Relaxed structures: P63/mmc Ho(0001) on Fm-3m Al(111)

13 cells of Ho(0001) on 21 of Al(111), with [2-750] along [4-51]; the film is strained by −0.5% and −0.5% in the plane and +0.5% along its normal. The learned potential PET-MAD placed the film on the substrate, for up to three pairs of terminations. DFT then relaxed up to 6 Å on each side of the interface, with the rest of the substrate held and the rest of the film rigid, and the same atoms of each slab alone.

The interface (Al126Ho65), relaxed in r2SCAN+rVV10:
191
Lattice="-4.219 12.1793 0 -8.4381 -9.7434 0 0 0 40.32" pbc="T T F"
Al -8.44 -6.505 7.363
Al -9.846 -4.069 7.363
Al -7.034 -4.069 7.363
Al -4.221 -4.069 7.363
Al -8.44 -1.633 7.363
Al -5.627 -1.633 7.363
Al -2.814 -1.633 7.363
Al -9.846 0.803 7.363
Al -7.034 0.803 7.363
Al -4.221 0.803 7.363
Al -1.408 0.803 7.363
Al -11.252 3.239 7.363
Al -8.44 3.239 7.363
Al -5.627 3.239 7.363
Al -2.814 3.239 7.363
Al -9.846 5.675 7.363
Al -7.034 5.675 7.363
Al -4.221 5.675 7.363
Al -5.627 8.11 7.363
Al -2.814 8.11 7.363
Al -4.221 10.546 7.363
Al -8.437 -8.124 9.681
Al -7.03 -5.688 9.681
Al -8.437 -3.252 9.681
Al -5.624 -3.252 9.681
Al -9.843 -0.816 9.681
Al -7.03 -0.816 9.681
Al -4.217 -0.816 9.681
Al -1.405 -0.816 9.681
Al -11.249 1.62 9.681
Al -8.437 1.62 9.681
Al -5.624 1.62 9.681
Al -2.811 1.62 9.681
Al -9.843 4.056 9.681
Al -7.03 4.056 9.681
Al -4.217 4.056 9.681
Al -1.405 4.056 9.681
Al -8.437 6.492 9.681
Al -5.624 6.492 9.681
Al -2.811 6.492 9.681
Al -7.03 8.927 9.681
Al -4.217 8.927 9.681
Al -7.032 -7.308 11.977
Al -8.438 -4.872 11.977
Al -5.625 -4.872 11.977
Al -9.844 -2.436 11.977
Al -7.032 -2.436 11.977
Al -4.219 -2.436 11.977
Al -11.251 0 11.977
Al -8.438 0 11.977
Al -5.625 0 11.977
Al -2.813 0 11.977
Al 0 0 11.977
Al -9.844 2.436 11.977
Al -7.032 2.436 11.977
Al -4.219 2.436 11.977
Al -1.406 2.436 11.977
Al -8.438 4.872 11.977
Al -5.625 4.872 11.977
Al -2.813 4.872 11.977
Al -7.032 7.308 11.977
Al -4.219 7.308 11.977
Al -5.625 9.743 11.977
Al -8.438 -6.496 14.274
Al -5.625 -6.496 14.274
Al -9.844 -4.06 14.274
Al -7.032 -4.06 14.274
Al -4.219 -4.06 14.274
Al -8.438 -1.624 14.274
Al -5.625 -1.624 14.274
Al -2.813 -1.624 14.274
Al -9.844 0.812 14.274
Al -7.032 0.812 14.274
Al -4.219 0.812 14.274
Al -1.406 0.812 14.274
Al -11.251 3.248 14.274
Al -8.438 3.248 14.274
Al -5.625 3.248 14.274
Al -2.813 3.248 14.274
Al -7.032 5.684 14.274
Al -4.219 5.684 14.274
Al -5.625 8.119 14.274
Al -2.813 8.12 14.274
Al -4.219 10.555 14.274
Al -5.592 6.491 16.411
Al -2.798 -3.191 16.512
Al -7.072 4.015 16.482
Al -4.164 4.006 16.503
Al -8.48 6.491 16.476
Al -9.819 -5.728 16.642
Al -7.044 -5.708 16.636
Al -5.63 -3.238 16.628
Al -5.623 1.607 16.631
Al -9.893 4.047 16.592
Al -2.757 6.458 16.561
Al -4.2 8.951 16.561
Al -8.438 -8.131 16.729
Al -8.423 -3.27 16.679
Al -9.831 -0.836 16.672
Al -7.033 -0.824 16.705
Al -4.202 -0.795 16.66
Al -1.38 -0.798 16.669
Al -11.261 1.627 16.667
Al -8.46 1.599 16.657
Al -2.778 1.604 16.668
Al -5.659 4.891 18.522
Al -6.968 7.26 18.526
Al -8.344 4.965 18.722
Al -4.269 7.187 18.675
Al -5.47 -4.858 18.865
Al -4.108 -2.515 18.918
Al -4.335 2.499 18.915
Al -7.061 2.577 18.921
Al -2.947 4.85 18.854
Al -5.578 9.546 18.924
Al -8.423 -4.883 18.985
Al -9.917 -2.554 19.023
Al -11.266 -0.14 18.953
Al -2.818 -0.067 19.047
Al -5.644 0.051 19.041
Al -9.795 2.5 18.973
Al -6.913 -7.224 19.054
Al -6.959 -2.472 19.088
Al -8.471 0.005 19.093
Al -12.612 2.352 19.117
Al -1.48 2.453 19.105
Ho -5.366 4.495 21.356
Ho -7.339 7.627 21.354
Ho -6.7 -4.783 21.547
Ho -9.012 4.326 21.488
Ho -1.745 4.74 21.544
Ho -3.678 7.776 21.463
Ho -8.308 -7.997 21.616
Ho -8.595 -1.805 21.634
Ho -5.07 -1.578 21.584
Ho -1.491 -1.369 21.584
Ho -10.575 1.174 21.572
Ho -7.033 1.318 21.596
Ho -3.425 1.551 21.578
Ho -7.208 5.507 24.225
Ho -6.55 -6.867 24.337
Ho -4.912 -3.694 24.293
Ho -10.486 -0.889 24.34
Ho -8.854 2.324 24.337
Ho -5.283 2.535 24.308
Ho -3.667 5.677 24.269
Ho -5.603 8.662 24.275
Ho -8.507 -3.888 24.354
Ho -6.888 -0.683 24.367
Ho -3.324 -0.486 24.357
Ho -12.417 2.116 24.366
Ho -1.704 2.691 24.361
Ho -8.313 -7.991 27.093
Ho -6.69 -4.806 27.093
Ho -8.637 -1.808 27.093
Ho -5.067 -1.621 27.093
Ho -1.497 -1.433 27.093
Ho -10.584 1.19 27.093
Ho -7.014 1.377 27.093
Ho -3.445 1.565 27.093
Ho -8.962 4.375 27.093
Ho -5.392 4.563 27.093
Ho -1.822 4.75 27.093
Ho -7.339 7.561 27.093
Ho -3.769 7.748 27.093
Ho -6.581 -6.871 29.98
Ho -8.528 -3.873 29.98
Ho -4.959 -3.685 29.98
Ho -10.476 -0.875 29.98
Ho -6.906 -0.687 29.98
Ho -3.336 -0.5 29.98
Ho -12.423 2.123 29.98
Ho -8.853 2.311 29.98
Ho -5.283 2.498 29.98
Ho -1.713 2.685 29.98
Ho -7.23 5.496 29.98
Ho -3.66 5.683 29.98
Ho -5.608 8.681 29.98
Ho -8.312 -8.005 32.75
Ho -6.689 -4.82 32.75
Ho -8.636 -1.822 32.75
Ho -5.066 -1.635 32.75
Ho -1.496 -1.447 32.75
Ho -10.584 1.176 32.75
Ho -7.014 1.363 32.75
Ho -3.444 1.551 32.75
Ho -8.961 4.361 32.75
Ho -5.391 4.549 32.75
Ho -1.821 4.736 32.75
Ho -7.338 7.547 32.75
Ho -3.768 7.734 32.75

The strained slab of P63/mmc Ho(0001) alone (Ho65), relaxed in r2SCAN+rVV10:
65
Lattice="-4.219 12.1793 0 -8.4381 -9.7434 0 0 0 25.6" pbc="T T F"
Ho -8.306 -7.987 7.277
Ho -6.683 -4.801 7.277
Ho -8.63 -1.804 7.28
Ho -5.061 -1.615 7.277
Ho -1.49 -1.429 7.279
Ho -10.578 1.195 7.278
Ho -7.007 1.382 7.277
Ho -3.438 1.569 7.278
Ho -8.954 4.38 7.277
Ho -5.385 4.567 7.277
Ho -1.815 4.755 7.279
Ho -7.332 7.565 7.281
Ho -3.762 7.753 7.276
Ho -6.579 -6.856 10.003
Ho -8.527 -3.858 10.004
Ho -4.957 -3.671 10.004
Ho -10.474 -0.86 10.004
Ho -6.904 -0.673 10.004
Ho -3.334 -0.486 10.004
Ho -12.421 2.138 10.004
Ho -8.851 2.325 10.003
Ho -5.281 2.512 10.004
Ho -1.711 2.7 10.004
Ho -7.229 5.51 10.004
Ho -3.659 5.698 10.003
Ho -5.606 8.696 10.004
Ho -8.303 -7.982 12.808
Ho -6.68 -4.796 12.808
Ho -8.627 -1.798 12.808
Ho -5.057 -1.611 12.808
Ho -1.487 -1.424 12.808
Ho -10.574 1.2 12.808
Ho -7.004 1.387 12.808
Ho -3.434 1.574 12.808
Ho -8.952 4.385 12.808
Ho -5.382 4.572 12.808
Ho -1.812 4.76 12.808
Ho -7.329 7.57 12.808
Ho -3.759 7.758 12.808
Ho -6.571 -6.861 15.695
Ho -8.518 -3.863 15.695
Ho -4.949 -3.676 15.695
Ho -10.466 -0.865 15.695
Ho -6.896 -0.678 15.695
Ho -3.326 -0.49 15.695
Ho -12.413 2.133 15.695
Ho -8.843 2.32 15.695
Ho -5.273 2.508 15.695
Ho -1.703 2.695 15.695
Ho -7.22 5.506 15.695
Ho -3.65 5.693 15.695
Ho -5.598 8.691 15.695
Ho -8.302 -7.996 18.465
Ho -6.679 -4.81 18.465
Ho -8.626 -1.812 18.465
Ho -5.056 -1.625 18.465
Ho -1.486 -1.438 18.465
Ho -10.574 1.186 18.465
Ho -7.004 1.373 18.465
Ho -3.434 1.56 18.465
Ho -8.951 4.371 18.465
Ho -5.381 4.558 18.465
Ho -1.811 4.746 18.465
Ho -7.328 7.556 18.465
Ho -3.758 7.744 18.465
